Relaxed surfaces of PIr2 (Fm-3m)

Miller indices refer to the conventional cell with roughly a = 5.6 Å. A slab's termination, or an adsorbate's site, needn't be the most stable one. Unless it was free, the lattice is the bulk crystal's, which may come from another functional.

A (100) slab (24 Ir and 12 P atoms), relaxed in r2SCAN:
36
Lattice="5.5478 0 0 0 5.5478 0 0 0 30.9633" pbc="T T F"
P 0 0 7.509
Ir 1.422 1.422 8.597
Ir 4.126 1.422 8.597
Ir 1.422 4.126 8.597
Ir 4.126 4.126 8.597
P 2.774 0 9.927
P 0 2.774 9.927
Ir 1.382 1.382 11.34
Ir 4.166 1.382 11.34
Ir 1.382 4.166 11.34
Ir 4.166 4.166 11.34
P 0 0 12.717
P 2.774 2.774 12.71
Ir 1.388 1.388 14.097
Ir 4.16 1.388 14.097
Ir 1.388 4.16 14.097
Ir 4.16 4.16 14.097
P 2.774 0 15.482
P 0 2.774 15.482
Ir 1.386 1.386 16.866
Ir 4.161 1.386 16.866
Ir 1.386 4.161 16.866
Ir 4.161 4.161 16.866
P 2.774 2.774 18.247
P 0 0 18.253
Ir 1.392 1.392 19.624
Ir 4.156 1.392 19.624
Ir 1.392 4.156 19.624
Ir 4.156 4.156 19.624
P 2.774 0 21.036
P 0 2.774 21.036
Ir 1.352 1.352 22.367
Ir 4.196 1.352 22.367
Ir 1.352 4.196 22.367
Ir 4.196 4.196 22.367
P 2.774 2.774 23.455

A (100) slab (24 Ir and 12 P atoms), relaxed in r2SCAN with the first 12 atoms held:
36
Lattice="5.5478 0 0 0 5.5478 0 0 0 29.5764" pbc="T T F"
P 0 0 12.708
P 2.774 2.774 12.708
Ir 1.387 1.387 14.095
Ir 4.161 1.387 14.095
Ir 1.387 4.161 14.095
Ir 4.161 4.161 14.095
P 2.774 0 15.482
P 0 2.774 15.482
Ir 1.387 1.387 16.869
Ir 4.161 1.387 16.869
Ir 1.387 4.161 16.869
Ir 4.161 4.161 16.869
P 0 0 7.299
P 2.774 2.774 7.299
Ir 1.387 1.387 8.515
Ir 4.161 1.387 8.515
Ir 1.387 4.161 8.515
Ir 4.161 4.161 8.515
P 2.774 0 9.936
P 0 2.774 9.936
Ir 1.387 1.387 11.319
Ir 4.16 1.387 11.319
Ir 1.387 4.16 11.319
Ir 4.161 4.161 11.319
P 0 0 18.24
P 2.774 2.774 18.24
Ir 1.361 1.361 19.623
Ir 4.135 1.413 19.623
Ir 1.413 4.135 19.623
Ir 4.187 4.187 19.623
P 2.774 0 21.036
P 0 2.774 21.036
Ir 1.041 1.041 22.313
Ir 3.815 1.733 22.313
Ir 1.733 3.815 22.313
Ir 4.507 4.507 22.313

A (210) slab (40 Ir and 20 P atoms), relaxed in r2SCAN:
60
Lattice="6.7946 0 0 -2.2649 10.1288 0 0 0 26.7252" pbc="T T F"
Ir 1.919 2.18 7.769
P -0.175 3.117 7.823
Ir 4.184 7.244 7.769
P 2.089 8.181 7.823
Ir 3.324 0.054 8.435
Ir 4.441 2.551 8.436
Ir 5.589 5.118 8.435
Ir -0.089 7.615 8.436
P 3.413 4.551 9.096
P -1.116 9.615 9.096
Ir 0.028 1.515 9.59
Ir 1.155 4.036 9.589
Ir 2.292 6.579 9.59
Ir 3.42 9.101 9.589
P 4.55 1.004 10.24
P 0.02 6.069 10.24
Ir 2.248 0.516 10.921
Ir 3.378 3.045 10.921
Ir 4.513 5.581 10.921
Ir -1.151 8.11 10.921
P 1.115 2.54 11.515
P 3.379 7.605 11.515
Ir 5.654 2.025 12.108
Ir -0.005 4.564 12.108
Ir 1.124 7.09 12.108
Ir 2.26 9.628 12.108
P 4.53 4.051 12.756
P 0.001 9.116 12.756
Ir 1.132 1.012 13.362
Ir 2.265 3.546 13.363
Ir 3.397 6.077 13.362
Ir 4.53 8.61 13.363
P 5.662 0.507 13.969
P 1.132 5.571 13.969
Ir 4.538 2.532 14.618
Ir -1.127 5.059 14.617
Ir 0.008 7.597 14.618
Ir 1.137 10.123 14.617
P 2.283 2.018 15.211
P 4.548 7.082 15.211
Ir 0.019 1.513 15.804
Ir 1.149 4.042 15.805
Ir 2.284 6.577 15.804
Ir 3.414 9.106 15.805
P 5.642 3.554 16.485
P 1.112 8.618 16.485
Ir 2.243 0.522 17.136
Ir 3.37 3.043 17.135
Ir 4.507 5.586 17.136
Ir -1.16 8.108 17.135
P 6.778 0.007 17.629
P 2.249 5.071 17.629
Ir 5.751 2.007 18.29
Ir 0.073 4.504 18.29
Ir 1.221 7.072 18.29
Ir 2.338 9.568 18.29
P 3.573 1.441 18.902
P -0.957 6.506 18.902
Ir 1.478 2.378 18.956
Ir 3.743 7.442 18.956

A (110) slab (16 Ir and 8 P atoms), relaxed in r2SCAN:
24
Lattice="3.9229 0 0 0 5.5478 0 0 0 28.0501" pbc="T T F"
P 0 0 7.187
Ir 1.961 1.39 7.227
Ir 1.961 4.158 7.227
Ir 0 1.38 9.131
P 1.961 2.774 9.124
Ir 0 4.168 9.131
P 0 0 11.089
Ir 1.961 1.391 11.072
Ir 1.961 4.157 11.072
Ir 0 1.387 13.04
P 1.961 2.774 13.046
Ir 0 4.161 13.04
P 0 0 15.004
Ir 1.961 1.387 15.01
Ir 1.961 4.161 15.01
Ir 0 1.383 16.978
P 1.961 2.774 16.961
Ir 0 4.165 16.978
P 0 0 18.926
Ir 1.961 1.394 18.919
Ir 1.961 4.154 18.919
Ir 0 1.384 20.823
Ir 0 4.164 20.823
P 1.961 2.774 20.863

A (111) slab (10 Ir and 5 P atoms), relaxed in r2SCAN:
15
Lattice="3.9229 0 0 -1.9614 3.3973 0 0 0 28.7336" pbc="T T F"
Ir 1.961 1.132 7.26
P 0 0 7.965
Ir 0 2.265 8.778
Ir 0 0 10.344
P 0 2.265 11.172
Ir 1.961 1.132 11.949
Ir 0 2.265 13.562
P 1.961 1.132 14.367
Ir 0 0 15.172
Ir 1.961 1.132 16.784
P 0 0 17.561
Ir 0 2.265 18.39
Ir 0 0 19.956
P 0 2.265 20.768
Ir 1.961 1.132 21.474
